Relaxed structures from a DFT study of atomic B adsorbed on Si-terminated CoSi2(111)

They can include metastable forms and reference structures, such as a clean host or a free molecule. Learned potentials proposed many of the starting structures, and made any amorphous part.

A slab (BCo36Si72), relaxed in rev-vdW-DF2 with the first 54 atoms held:
109
Lattice="11.3475 0 0 -5.6737 9.8272 0 0 0 25" pbc="T T F"
Si 0 2.184 6
Si 3.783 2.184 6
Si 7.565 2.184 6
Si -1.891 5.46 6
Si 1.891 5.46 6
Si 5.674 5.46 6
Si -3.782 8.735 6
Si 0 8.735 6
Si 3.783 8.735 6
Co 1.891 1.092 6.772
Co 5.674 1.092 6.772
Co 9.456 1.092 6.772
Co 0 4.368 6.772
Co 3.783 4.368 6.772
Co 7.565 4.368 6.772
Co -1.891 7.643 6.772
Co 1.891 7.643 6.772
Co 5.674 7.643 6.772
Si 0 0 7.544
Si 3.783 0 7.544
Si 7.565 0 7.544
Si -1.891 3.276 7.544
Si 1.891 3.276 7.544
Si 5.674 3.276 7.544
Si -3.783 6.552 7.544
Si 0 6.552 7.544
Si 3.783 6.552 7.544
Si 1.891 1.092 9.088
Si 5.674 1.092 9.088
Si 9.456 1.092 9.088
Si 0 4.368 9.088
Si 3.783 4.368 9.088
Si 7.565 4.368 9.088
Si -1.891 7.643 9.088
Si 1.891 7.643 9.088
Si 5.674 7.643 9.088
Co 0 0 9.861
Co 3.783 0 9.861
Co 7.565 0 9.861
Co -1.891 3.276 9.861
Co 1.891 3.276 9.861
Co 5.674 3.276 9.861
Co -3.783 6.552 9.861
Co 0 6.552 9.861
Co 3.783 6.552 9.861
Si 0 2.184 10.633
Si 3.783 2.184 10.633
Si 7.565 2.184 10.633
Si -1.891 5.46 10.633
Si 1.891 5.46 10.633
Si 5.674 5.46 10.633
Si -3.782 8.735 10.633
Si 0 8.735 10.633
Si 3.783 8.735 10.633
Si -1.875 3.25 12.168
Si 1.91 3.264 12.19
Si 5.689 3.264 12.188
Si 0.03 6.549 12.168
Si 3.797 6.539 12.205
Si -3.782 6.55 12.167
Si -5.657 9.819 12.205
Si -1.874 9.818 12.188
Si 1.906 9.818 12.203
Co -1.878 5.451 12.844
Co 3.798 2.174 12.936
Co 0.009 2.185 12.959
Co 7.583 2.183 12.96
Co 1.894 5.45 12.959
Co 5.697 5.449 12.956
Co -3.763 8.719 12.957
Co 0.009 8.718 12.96
Co 3.797 8.726 12.967
Si 1.901 1.085 13.715
Si 5.684 1.085 13.718
Si 0.018 4.356 13.727
Si 3.793 4.361 13.715
Si 7.564 4.355 13.726
Si -1.882 7.649 13.726
Si 9.466 1.09 13.755
Si 1.897 7.635 13.755
Si 5.689 7.634 13.753
Si -1.889 5.457 14.957
Si -0.005 2.214 15.278
Si 3.787 2.18 15.253
Si 7.576 2.213 15.278
Si 1.862 5.447 15.278
Si 5.709 5.446 15.275
Si -3.755 8.709 15.275
Si -0.021 8.709 15.278
Si 3.785 8.732 15.281
Co 1.888 1.087 16.013
Co 5.679 1.087 16.016
Co 3.784 4.371 16.013
Co 9.458 1.093 16.084
Co -0.121 4.436 16.116
Co 7.688 4.437 16.113
Co -1.892 7.5 16.113
Co 1.89 7.638 16.084
Co 5.678 7.639 16.083
Si 0.006 0.003 16.709
Si 7.556 0.004 16.709
Si 1.868 3.288 16.688
Si 5.694 3.288 16.689
Si 3.781 6.543 16.709
Si -1.893 9.801 16.689
Si 7.505 6.584 16.849
Si 9.453 3.207 16.852
B -1.887 5.455 16.924
Si 0.056 6.586 16.852
